Relaxed point defects in Sc2Ge2O7 (Fd-3m)

Each is one defect in a periodic cell, named by the atoms that it adds and removes. Nearby atoms may have rearranged, and its site needn't be the most stable one. Unless it was free, the lattice is the bulk crystal's, which may come from another functional.

One interstitial Cu atom (CuGe16O56Sc16, charge +3, atomic moments summing to 1.9 μB), loosely relaxed in r2SCAN:
89
Lattice="0 9.6071 0 -9.6071 0 0 0 0 9.6071" pbc="T T T"
Sc -9.596 0.007 0.002
Ge -2.426 2.436 0.033
O -5.878 8.271 0.707
O -1.249 3.677 0.819
O -6.407 5.858 1.073
O -3.55 8.837 1.138
O -5.671 1.073 1.225
O -8.434 1.213 1.218
O -1.636 1.256 1.249
O -8.433 3.978 1.211
O -3.583 5.957 1.181
O -0.668 6.058 1.205
O -8.307 8.033 1.213
O -3.684 3.1 1.324
O -1.128 8.438 1.575
O -6.059 3.474 1.756
Cu -4.568 4.617 2.236
Sc -4.75 7.414 2.316
Sc -0.041 2.368 2.433
Ge -7.284 4.811 2.387
Sc -1.994 5.012 2.398
Ge -9.504 7.274 2.402
Ge -2.366 9.58 2.397
Sc -7.284 0.028 2.475
Ge -4.856 2.125 2.454
O -8.258 6.116 3.207
O -3.642 1.049 3.267
O -5.799 5.497 3.411
O -3.116 8.236 3.457
O -1.232 0.794 3.628
O -1.208 3.613 3.638
O -1.063 6.435 3.621
O -6.004 8.4 3.593
O -8.799 8.476 3.616
O -6.082 1.516 3.664
O -4.181 3.435 3.7
O -8.021 3.663 3.652
O -8.465 1.256 4.036
O -3.453 5.808 4.013
Ge -0.029 0.023 4.828
Ge -7.244 2.433 4.836
Ge -2.372 7.176 4.782
Sc -4.896 0.029 4.88
Sc -2.362 2.362 4.86
Sc -9.602 4.762 4.899
Ge -4.793 4.799 4.905
Sc -7.267 7.327 4.86
O -6.066 3.66 5.63
O -1.213 8.408 5.591
O -5.613 6.108 5.869
O -3.623 8.021 5.895
O -3.626 1.208 6.029
O -0.827 1.207 6.031
O -8.449 3.2 6.037
O -8.414 6.028 6.01
O -1.593 6.003 6.012
O -8.418 8.841 6.01
O -6.442 1.25 6.05
O -3.626 3.972 6.062
O -1.218 3.601 6.433
O -6.023 8.472 6.395
Ge -4.807 7.272 7.107
Ge -7.235 0.023 7.228
Ge -0.039 2.396 7.24
Sc -7.292 4.766 7.194
Ge -2.388 4.81 7.211
Sc -0.01 7.213 7.215
Sc -2.405 9.606 7.177
Sc -4.83 2.372 7.252
O -3.611 6.06 7.888
O -8.435 1.209 8.026
O -6.02 6.441 8.281
O -3.981 8.448 8.325
O -6.032 0.8 8.425
O -1.237 1.638 8.441
O -8.831 3.602 8.415
O -6.038 3.617 8.416
O -1.224 5.626 8.433
O -8.002 8.41 8.41
O -1.201 8.428 8.4
O -3.217 3.685 8.482
O -3.654 1.27 8.845
O -8.409 6.005 8.791
Sc -4.812 5.014 9.235
Sc -7.265 2.364 9.558
Ge -9.599 4.81 9.588
Ge -7.192 7.187 9.574
Sc -2.375 7.265 9.571
Ge -4.8 9.594 9.562

One interstitial Cu atom (CuGe16O56Sc16, charge -1), loosely relaxed in r2SCAN:
89
Lattice="0 9.6071 0 -9.6071 0 0 0 0 9.6071" pbc="T T T"
Sc -0.084 0.038 0.005
Sc -4.767 4.72 0.003
Ge -0.017 4.789 0.009
O -1.246 3.563 0.678
O -6.021 8.387 0.756
O -1.743 1.043 1.028
O -3.765 3.057 1.023
O -8.452 1.194 1.183
O -5.684 1.161 1.158
O -6.413 6.001 1.169
O -3.61 5.957 1.182
O -8.408 7.999 1.17
O -3.64 8.728 1.158
O -8.447 4.03 1.254
O -0.775 5.968 1.253
O -6.062 3.596 1.566
O -1.206 8.353 1.568
Ge -4.925 2.371 2.359
Ge -7.188 4.836 2.392
Ge -9.574 7.226 2.391
Sc -4.821 7.169 2.354
Ge -2.432 9.49 2.36
Sc -7.24 9.589 2.351
Sc -9.499 2.515 2.52
Cu -2.305 2.508 2.459
Sc -2.283 4.92 2.52
O -3.75 1.055 3.058
O -8.348 6.064 3.202
O -1.235 0.708 3.544
O -4.099 3.57 3.539
O -6.061 1.592 3.588
O -5.951 5.63 3.561
O -5.997 8.413 3.558
O -3.211 8.352 3.588
O -8.781 8.461 3.562
O -7.897 3.692 3.666
O -1.111 6.515 3.667
O -0.991 3.806 3.878
O -8.445 1.272 4.02
O -3.532 5.968 4.018
Sc -4.778 0.028 4.718
Ge -0.01 0.02 4.774
Ge -7.197 2.421 4.824
Ge -4.784 4.792 4.773
Sc -9.452 4.965 4.812
Ge -2.384 7.216 4.825
Sc -7.148 7.264 4.828
Sc -2.286 2.513 4.894
O -5.957 3.591 5.611
O -1.213 8.454 5.612
O -3.61 1.194 5.949
O -6.411 1.196 5.989
O -0.774 1.256 5.955
O -8.352 3.235 6.045
O -3.546 4.029 5.951
O -5.563 6.005 5.964
O -1.569 6.058 6.044
O -3.608 8 5.991
O -8.406 8.847 5.966
O -8.305 6.105 6.091
O -6.017 8.394 6.388
O -1.146 3.658 6.516
Ge -9.579 2.421 7.195
Sc -4.815 2.381 7.151
Sc -7.18 4.814 7.243
Ge -2.384 4.831 7.194
Sc -9.594 7.23 7.246
Ge -4.811 7.195 7.183
Ge -7.215 9.6 7.183
Sc -2.421 9.597 7.151
O -8.412 1.194 7.979
O -3.612 5.997 7.978
O -1.202 1.578 8.337
O -3.226 3.599 8.335
O -6.025 0.771 8.38
O -8.781 3.587 8.442
O -6.007 3.566 8.393
O -1.219 5.631 8.441
O -6.027 6.398 8.365
O -8.011 8.385 8.366
O -4.032 8.382 8.382
O -1.236 8.404 8.393
O -3.637 1.163 8.706
O -8.423 5.991 8.83
Ge -2.435 2.369 9.465
Sc -7.248 2.374 9.581
Ge -7.214 7.196 9.576
Sc -2.433 7.165 9.579
Ge -4.825 9.585 9.57

One interstitial Cu atom (CuGe16O56Sc16, atomic moments summing to 0.9 μB), loosely relaxed in r2SCAN:
89
Lattice="0 9.6071 0 -9.6071 0 0 0 0 9.6071" pbc="T T T"
Sc -7.197 2.41 0.044
O -1.19 3.6 0.78
O -6.007 8.418 0.78
O -5.573 1.245 1.078
O -8.363 4.033 1.081
O -8.408 1.199 1.224
O -1.6 1.183 1.171
O -3.585 3.205 1.18
O -6.402 6.022 1.181
O -3.589 6.019 1.182
O -0.778 5.98 1.221
O -8.423 8.007 1.172
O -3.627 8.829 1.221
O -6.018 3.589 1.606
O -1.224 8.383 1.57
Ge -4.711 2.279 2.305
Ge -7.327 4.895 2.307
Sc -0.041 2.39 2.427
Sc -2.383 4.818 2.383
Sc -4.788 7.226 2.383
Ge -0.012 7.231 2.387
Sc -7.218 9.566 2.427
Ge -2.376 9.594 2.387
O -3.485 1.245 3.167
O -8.363 6.121 3.167
O -5.893 1.265 3.487
O -8.34 3.713 3.489
O -1.171 0.774 3.577
O -4.014 3.587 3.613
O -1.299 3.596 3.606
O -6.021 5.591 3.615
O -1.191 6.42 3.601
O -6.012 8.307 3.606
O -8.833 8.436 3.577
O -3.188 8.416 3.601
Cu -6.102 3.499 3.69
O -8.425 1.181 4.002
O -3.587 6.021 3.997
Sc -2.449 2.41 4.789
Sc -0.04 4.773 4.812
Sc -7.197 7.157 4.79
Ge -2.389 7.219 4.804
Sc -4.835 9.566 4.812
Ge -0.014 9.593 4.801
Ge -7.321 2.287 4.916
Ge -4.714 4.893 4.92
O -1.196 8.412 5.597
O -5.896 3.711 5.933
O -6.407 1.18 6.018
O -3.629 1.199 6.002
O -0.793 1.206 5.996
O -8.426 3.201 6.02
O -3.487 4.032 5.957
O -8.408 5.978 6.003
O -1.601 6.029 6.017
O -5.575 6.119 5.958
O -3.579 8.006 6.017
O -8.402 8.813 5.997
O -1.171 3.624 6.427
O -5.984 8.434 6.427
Sc -2.393 0.016 7.185
Sc -4.832 2.391 7.242
Ge -0.013 2.401 7.216
Sc -7.215 4.775 7.243
Ge -2.376 4.813 7.213
Sc -9.591 7.214 7.185
Ge -4.794 7.23 7.213
Ge -7.206 9.593 7.215
O -8.401 1.206 7.995
O -3.627 5.98 7.977
O -5.983 0.775 8.372
O -1.195 1.604 8.397
O -8.831 3.624 8.373
O -3.187 3.599 8.392
O -1.223 5.629 8.424
O -6.007 6.42 8.393
O -8.004 8.412 8.397
O -3.977 8.383 8.424
O -1.189 8.418 8.389
O -6.012 3.595 8.501
O -3.577 1.184 8.802
O -8.423 6.03 8.802
Sc -9.591 0.016 9.594
Ge -2.387 2.397 9.589
Sc -4.79 4.818 9.586
Ge -0.012 4.814 9.577
Ge -7.209 7.22 9.59
Sc -2.388 7.218 9.586
Ge -4.793 9.595 9.576

One interstitial Cu atom (CuGe16O56Sc16, charge +2, atomic moments summing to 1 μB), loosely relaxed in r2SCAN:
89
Lattice="0 9.6071 0 -9.6071 0 0 0 0 9.6071" pbc="T T T"
Sc -7.209 2.393 0.043
Ge -2.434 2.428 0.037
O -5.836 8.208 0.677
O -1.264 3.672 0.826
O -6.433 5.817 1.004
O -3.526 8.818 1.12
O -5.655 1.013 1.247
O -8.427 1.212 1.229
O -1.618 1.237 1.236
O -8.462 3.983 1.22
O -3.561 5.953 1.16
O -0.667 6.057 1.212
O -8.286 8.041 1.203
O -3.679 3.027 1.312
O -1.102 8.431 1.572
O -6.117 3.387 1.727
Cu -4.527 4.55 2.126
Sc -4.732 7.368 2.318
Sc -0.054 2.376 2.416
Ge -7.246 4.78 2.365
Sc -2.015 5.029 2.428
Ge -9.474 7.264 2.398
Ge -2.354 9.563 2.39
Sc -7.282 0.034 2.495
Ge -4.859 2.123 2.464
O -8.187 6.133 3.173
O -3.651 1.002 3.259
O -5.72 5.466 3.32
O -3.08 8.193 3.425
O -1.231 0.794 3.62
O -1.204 3.612 3.639
O -1.014 6.42 3.638
O -5.988 8.389 3.583
O -8.79 8.479 3.615
O -6.082 1.499 3.676
O -4.133 3.377 3.732
O -8.021 3.683 3.662
O -8.462 1.264 4.038
O -3.399 5.801 4.039
Ge -0.029 0.034 4.828
Ge -7.236 2.446 4.831
Sc -2.446 2.389 4.807
Ge -4.768 4.777 4.848
Ge -2.352 7.17 4.784
Sc -4.908 0.036 4.882
Sc -9.605 4.748 4.914
Sc -7.258 7.327 4.853
O -6.074 3.687 5.618
O -1.198 8.405 5.586
O -5.576 6.131 5.789
O -3.607 8.04 5.88
O -3.633 1.21 6.027
O -0.828 1.2 6.038
O -8.448 3.193 6.04
O -8.405 6.027 6.002
O -1.574 6.012 6.034
O -8.406 8.847 6.003
O -6.441 1.265 6.058
O -3.632 3.981 6.076
O -1.213 3.606 6.434
O -6.02 8.481 6.386
Ge -4.801 7.267 7.072
Ge -7.232 0.036 7.233
Sc -2.398 0.01 7.172
Ge -0.039 2.39 7.242
Sc -7.312 4.748 7.195
Ge -2.392 4.805 7.213
Sc -0.003 7.212 7.208
Sc -4.812 2.378 7.264
O -3.613 6.064 7.875
O -8.441 1.202 8.031
O -6.04 6.426 8.221
O -3.977 8.439 8.303
O -6.025 0.798 8.434
O -1.239 1.644 8.442
O -8.834 3.608 8.412
O -6.039 3.616 8.409
O -1.241 5.621 8.448
O -7.992 8.407 8.4
O -1.191 8.432 8.395
O -3.228 3.679 8.484
O -3.643 1.248 8.828
O -8.433 6.012 8.778
Sc -4.834 5.037 9.221
Sc -9.584 0.02 9.604
Ge -0.003 4.805 9.595
Ge -7.19 7.175 9.555
Sc -2.363 7.261 9.571
Ge -4.792 9.57 9.556

One interstitial Cu atom (CuGe32O112Sc32, charge +1), relaxed in r2SCAN:
177
Lattice="-9.6071 0 9.6071 0 9.6071 9.6071 -9.6071 9.6071 0" pbc="T T T"
O -1.59 1.228 1.201
O -3.606 3.197 1.206
O -6.409 6.001 1.205
O -8.378 8.016 1.202
Ge -2.368 0.033 2.399
Ge -9.574 7.238 2.399
Sc -7.209 9.595 2.415
Sc -9.618 12.004 2.414
O -3.598 1.198 3.197
O -8.409 6.007 3.197
O -4.016 3.597 3.609
O -1.219 3.605 3.601
O -6.01 5.591 3.608
O -8.806 8.411 3.612
O -6.002 8.387 3.601
O -10.801 10.408 3.612
O -3.606 6.001 4.008
O -8.416 10.797 4.024
Sc -4.834 0.006 4.84
Ge -7.197 2.41 4.796
Sc -2.424 2.41 4.795
Sc -9.604 4.776 4.836
Ge -4.803 4.804 4.808
Sc -7.196 7.182 4.795
Ge -9.611 9.602 4.819
Sc -4.815 9.595 4.808
Ge -7.22 11.993 4.819
Sc -9.619 14.398 4.808
O -6.005 3.602 5.602
O -10.818 8.394 5.577
O -6.412 1.203 6.004
O -8.405 3.194 6.003
O -3.6 4.009 6.009
O -11.206 5.993 5.979
O -8.405 5.994 6.003
O -5.598 6.009 6.008
O -1.591 6.004 5.977
O -13.22 8.009 5.979
O -3.602 8.017 5.977
O -8.421 8.8 6.021
O -13.219 10.809 6.005
O -10.414 10.792 6.021
O -6.425 10.799 6.016
O -8.417 12.789 6.014
O -6.012 8.413 6.404
O -10.802 13.201 6.404
Ge -7.208 -0.001 7.208
Ge -11.996 4.812 7.209
Sc -7.241 4.773 7.199
Ge -2.368 4.806 7.173
Ge -14.401 7.219 7.209
Sc -9.598 7.213 7.197
Ge -4.8 7.24 7.172
Sc -12 9.615 7.197
Ge -7.218 9.604 7.21
Sc -14.437 11.977 7.202
Ge -9.611 11.995 7.209
Sc -4.815 12.005 7.218
Sc -7.209 14.399 7.217
O -3.57 6.037 7.936
O -8.406 1.201 8.001
O -13.187 6.027 7.985
O -8.422 10.792 8.013
O -8.811 3.607 8.398
O -6 3.609 8.403
O -10.788 5.617 8.386
O -5.958 6.43 8.417
O -13.597 8.427 8.386
O -10.794 8.42 8.393
O -7.978 8.396 8.418
O -3.99 8.424 8.389
O -1.17 8.437 8.376
O -15.608 10.405 8.4
O -6.012 10.409 8.401
O -10.818 11.236 8.417
O -8.804 13.202 8.399
O -6.002 13.212 8.426
O -12.788 13.255 8.418
O -10.789 15.224 8.388
O -8.38 5.995 8.804
O -13.22 10.834 8.805
O -3.602 10.836 8.797
O -8.378 15.612 8.796
Sc -4.714 4.9 9.335
Sc -9.577 0.029 9.588
Ge -12.008 2.423 9.607
Sc -14.404 4.81 9.609
Ge -9.61 4.813 9.593
Ge -16.791 7.207 9.607
Sc -11.997 7.216 9.596
Ge -7.196 7.191 9.622
Sc -2.347 7.26 9.554
Ge -14.4 9.604 9.594
Sc -9.598 9.616 9.599
Ge -4.8 9.64 9.574
Sc -16.795 12.025 9.649
Ge -12.022 12.018 9.622
Sc -7.196 12.018 9.63
Ge -9.572 14.414 9.572
O -10.821 3.631 10.393
O -15.583 8.393 10.394
O -5.959 8.395 10.387
O -10.817 13.254 10.384
O -13.149 15.672 10.748
O -8.437 3.995 10.804
O -13.198 6.015 10.798
O -10.386 6.027 10.785
O -6.448 5.976 10.832
O -8.38 8.008 10.819
O -13.187 8.827 10.786
O -3.57 8.877 10.776
O -18.006 10.813 10.818
O -15.217 10.777 10.805
O -11.205 10.833 10.819
O -8.404 10.808 10.818
O -5.597 10.805 10.805
O -13.231 12.765 10.839
O -8.408 13.616 10.804
O -10.336 15.643 10.775
O -10.787 8.426 11.196
O -6.009 13.204 11.222
O -10.79 18.03 11.195
O -15.693 13.127 11.307
Sc -4.708 7.477 11.92
Sc -11.735 14.5 11.912
Cu -14.257 14.562 11.858
Sc -12.01 4.81 12.002
Ge -7.297 4.786 12.026
Sc -14.403 7.204 12.003
Ge -9.61 7.218 12
Ge -11.995 9.604 12
Sc -7.237 9.61 12.036
Ge -14.426 11.917 12.028
Sc -9.601 11.973 12.039
Ge -4.803 12.005 12.009
Ge -7.208 14.411 12.009
O -8.438 6.008 12.818
O -13.205 10.776 12.819
O -10.822 6.419 13.182
O -12.794 8.392 13.182
O -8.81 8.413 13.207
O -5.998 8.41 13.206
O -10.8 10.403 13.206
O -15.631 11.156 13.231
O -6.004 11.211 13.211
O -17.664 13.188 13.23
O -10.805 13.214 13.204
O -8.003 13.208 13.21
O -10.82 16.033 13.164
O -12.785 18.002 13.164
O -13.708 13.127 13.295
O -15.694 15.114 13.292
O -8.404 10.81 13.618
O -13.239 15.588 13.655
Ge -12.007 7.206 14.39
Ge -9.608 9.606 14.414
Sc -12.05 12.025 14.396
Sc -16.797 16.771 14.395
Ge -12.023 16.798 14.402
Ge -14.428 14.394 14.504
O -10.807 8.405 15.192
O -15.633 13.19 15.264
O -8.406 8.812 15.612
O -13.219 10.814 15.606
O -10.401 10.807 15.612
O -13.207 13.602 15.644
O -18.007 15.601 15.606
O -15.221 15.616 15.644
O -10.801 13.212 16.016
O -15.608 18.021 16.017
Sc -9.577 7.225 16.783
Sc -11.988 9.637 16.784
Ge -9.609 12.006 16.814
O -10.809 11.228 18.014
O -12.795 13.238 18.028
O -15.582 16.027 18.028
O -17.593 18.013 18.015
